Relaxed structures: Fm-3m Al(111) on Pm-3m TmTl(110)

17 cells of Al(111) on 6 of TmTl(110), with [2-31] along [001]; the film is strained by +1.8% and −1.7% in the plane and +0.1% along its normal. The learned potential PET-MAD placed the film on the substrate, for up to three pairs of terminations. DFT then relaxed up to 6 Å on each side of the interface, with the rest of the substrate held and the rest of the film rigid, and the same atoms of each slab alone.

The interface (Al102Tl30Tm30), relaxed in r2SCAN+rVV10:
162
Lattice="7.4147 0 0 0 15.7289 0 0 0 38.4" pbc="T T F"
Tl 1.846 2.63 6.622
Tl 5.553 2.63 6.622
Tl 1.846 7.873 6.622
Tl 5.553 7.873 6.622
Tl 1.846 13.116 6.622
Tl 5.553 13.116 6.622
Tm 3.699 0.01 6.721
Tm 7.407 0.01 6.721
Tm 3.699 5.253 6.721
Tm 7.407 5.253 6.721
Tm 3.699 10.496 6.721
Tm 7.407 10.496 6.721
Tl 1.852 0.009 9.428
Tl 5.559 0.009 9.428
Tm 3.704 2.627 9.447
Tm 7.411 2.627 9.447
Tl 1.852 5.252 9.428
Tl 5.559 5.252 9.428
Tm 3.704 7.87 9.447
Tm 7.411 7.87 9.447
Tl 1.852 10.495 9.428
Tl 5.559 10.495 9.428
Tm 3.704 13.113 9.447
Tm 7.411 13.113 9.447
Tm 0 0 12.126
Tm 3.707 0 12.126
Tl 1.854 2.621 12.126
Tl 5.561 2.621 12.126
Tm 0 5.243 12.126
Tm 3.707 5.243 12.126
Tl 1.854 7.864 12.126
Tl 5.561 7.864 12.126
Tm 0 10.486 12.126
Tm 3.707 10.486 12.126
Tl 1.854 13.107 12.126
Tl 5.561 13.107 12.126
Tl 1.838 0.076 14.816
Tl 5.575 0.051 14.796
Tm 3.706 2.679 14.803
Tm 7.404 2.679 14.833
Tl 1.844 5.309 14.784
Tl 5.565 5.282 14.806
Tm 3.713 7.934 14.798
Tm 7.383 7.898 14.777
Tl 5.546 10.542 14.752
Tl 1.846 10.555 14.756
Tm 0.016 13.187 14.774
Tm 3.692 13.155 14.813
Tl 1.832 8.031 17.297
Tl 5.58 13.211 17.336
Tl 1.876 2.72 17.407
Tl 5.479 7.974 17.434
Tl 1.863 13.272 17.432
Tl 5.521 2.805 17.455
Tm 7.359 10.598 17.475
Tm 3.763 0.116 17.561
Tm 3.653 5.383 17.581
Tm 7.361 0.151 17.711
Tm 0.054 5.378 17.673
Tm 3.66 10.641 17.652
Al 5.924 11.246 20.039
Al 5.508 14.125 20.04
Al 5.214 1.094 20.075
Al 2.547 1.784 20.07
Al 7.365 2.852 20.097
Al 4.781 3.878 20.114
Al 2.113 4.594 20.06
Al 1.766 7.311 20.058
Al 6.589 8.481 20.067
Al 1.35 10.201 20.075
Al 0.657 13.006 20.101
Al 4.436 6.601 20.221
Al 2.848 14.821 20.206
Al 3.912 9.289 20.301
Al 3.362 12.133 20.26
Al 0.327 0.07 20.505
Al 6.969 5.648 20.456
Al 4.16 2.246 22.416
Al 1.559 3.154 22.401
Al 0.71 8.706 22.406
Al 0.24 11.479 22.434
Al 5.037 12.435 22.439
Al 2.025 0.397 22.53
Al 6.346 4.066 22.527
Al 3.754 5.003 22.483
Al 1.188 5.938 22.516
Al 5.929 6.921 22.537
Al 3.304 7.776 22.492
Al 5.518 9.677 22.459
Al 2.85 10.561 22.515
Al 2.387 13.343 22.489
Al 7.179 14.215 22.545
Al 4.615 15.208 22.451
Al 6.759 1.354 22.558
Al 3.599 0.699 24.789
Al 0.983 1.624 24.789
Al 5.78 2.55 24.789
Al 3.163 3.475 24.789
Al 0.546 4.4 24.789
Al 5.344 5.325 24.789
Al 2.727 6.25 24.789
Al 0.11 7.176 24.789
Al 4.908 8.101 24.789
Al 2.291 9.026 24.789
Al 7.089 9.951 24.789
Al 4.472 10.877 24.789
Al 1.855 11.802 24.789
Al 6.652 12.727 24.789
Al 4.036 13.652 24.789
Al 1.419 14.578 24.789
Al 6.216 15.503 24.789
Al 0.401 0.082 27.089
Al 5.199 1.007 27.089
Al 2.582 1.933 27.089
Al 7.379 2.858 27.089
Al 4.763 3.783 27.089
Al 2.146 4.708 27.089
Al 6.943 5.634 27.089
Al 4.326 6.559 27.089
Al 1.709 7.484 27.089
Al 6.507 8.409 27.089
Al 3.89 9.334 27.089
Al 1.273 10.26 27.089
Al 6.071 11.185 27.089
Al 3.454 12.11 27.089
Al 0.837 13.035 27.089
Al 5.635 13.961 27.089
Al 3.018 14.886 27.089
Al 2 0.408 29.383
Al 6.798 1.333 29.383
Al 4.181 2.259 29.383
Al 1.564 3.184 29.383
Al 6.362 4.109 29.383
Al 3.745 5.034 29.383
Al 1.128 5.96 29.383
Al 5.925 6.885 29.383
Al 3.308 7.81 29.383
Al 0.692 8.735 29.383
Al 5.489 9.661 29.383
Al 2.872 10.586 29.383
Al 0.255 11.511 29.383
Al 5.053 12.436 29.383
Al 2.436 13.361 29.383
Al 7.234 14.287 29.383
Al 4.617 15.212 29.383
Al 3.6 0.726 31.701
Al 0.983 1.651 31.701
Al 5.78 2.576 31.701
Al 3.163 3.501 31.701
Al 0.547 4.427 31.701
Al 5.344 5.352 31.701
Al 2.727 6.277 31.701
Al 0.11 7.202 31.701
Al 4.908 8.127 31.701
Al 2.291 9.053 31.701
Al 7.089 9.978 31.701
Al 4.472 10.903 31.701
Al 1.855 11.828 31.701
Al 6.653 12.754 31.701
Al 4.036 13.679 31.701
Al 1.419 14.604 31.701
Al 6.217 15.529 31.701

The strained slab of Fm-3m Al(111) alone (Al102), relaxed in r2SCAN+rVV10:
102
Lattice="7.4147 0 0 0 15.7289 0 0 0 25.6" pbc="T T F"
Al 0.389 0.099 7.064
Al 5.186 1.024 7.064
Al 2.57 1.949 7.064
Al 7.367 2.874 7.064
Al 4.75 3.8 7.064
Al 2.133 4.725 7.064
Al 6.931 5.65 7.064
Al 4.314 6.575 7.064
Al 1.697 7.5 7.064
Al 6.495 8.426 7.064
Al 3.878 9.351 7.064
Al 1.261 10.276 7.064
Al 6.059 11.201 7.064
Al 3.442 12.127 7.064
Al 0.825 13.052 7.064
Al 5.623 13.977 7.064
Al 3.006 14.902 7.064
Al 1.991 0.412 9.355
Al 6.788 1.338 9.355
Al 4.171 2.263 9.355
Al 1.555 3.188 9.355
Al 6.352 4.113 9.355
Al 3.735 5.039 9.355
Al 1.118 5.964 9.355
Al 5.916 6.889 9.355
Al 3.299 7.814 9.355
Al 0.682 8.74 9.355
Al 5.48 9.665 9.355
Al 2.863 10.59 9.355
Al 0.246 11.515 9.355
Al 5.044 12.441 9.355
Al 2.427 13.366 9.355
Al 7.225 14.291 9.355
Al 4.608 15.216 9.355
Al 3.586 0.738 11.65
Al 0.969 1.663 11.65
Al 5.767 2.588 11.65
Al 3.15 3.513 11.65
Al 0.533 4.439 11.65
Al 5.331 5.364 11.65
Al 2.714 6.289 11.65
Al 0.097 7.214 11.65
Al 4.895 8.14 11.65
Al 2.278 9.065 11.65
Al 7.076 9.99 11.65
Al 4.459 10.915 11.65
Al 1.842 11.841 11.65
Al 6.639 12.766 11.65
Al 4.022 13.691 11.65
Al 1.405 14.616 11.65
Al 6.203 15.541 11.65
Al 0.388 0.121 13.95
Al 5.186 1.046 13.95
Al 2.569 1.971 13.95
Al 7.366 2.897 13.95
Al 4.749 3.822 13.95
Al 2.132 4.747 13.95
Al 6.93 5.672 13.95
Al 4.313 6.598 13.95
Al 1.696 7.523 13.95
Al 6.494 8.448 13.95
Al 3.877 9.373 13.95
Al 1.26 10.298 13.95
Al 6.058 11.224 13.95
Al 3.441 12.149 13.95
Al 0.824 13.074 13.95
Al 5.622 13.999 13.95
Al 3.005 14.925 13.95
Al 1.987 0.447 16.244
Al 6.785 1.372 16.244
Al 4.168 2.297 16.244
Al 1.551 3.223 16.244
Al 6.348 4.148 16.244
Al 3.732 5.073 16.244
Al 1.115 5.998 16.244
Al 5.912 6.924 16.244
Al 3.295 7.849 16.244
Al 0.678 8.774 16.244
Al 5.476 9.699 16.244
Al 2.859 10.624 16.244
Al 0.242 11.55 16.244
Al 5.04 12.475 16.244
Al 2.423 13.4 16.244
Al 7.221 14.325 16.244
Al 4.604 15.251 16.244
Al 3.587 0.764 18.562
Al 0.97 1.69 18.562
Al 5.767 2.615 18.562
Al 3.15 3.54 18.562
Al 0.533 4.465 18.562
Al 5.331 5.391 18.562
Al 2.714 6.316 18.562
Al 0.097 7.241 18.562
Al 4.895 8.166 18.562
Al 2.278 9.091 18.562
Al 7.076 10.017 18.562
Al 4.459 10.942 18.562
Al 1.842 11.867 18.562
Al 6.64 12.792 18.562
Al 4.023 13.718 18.562
Al 1.406 14.643 18.562
Al 6.204 15.568 18.562
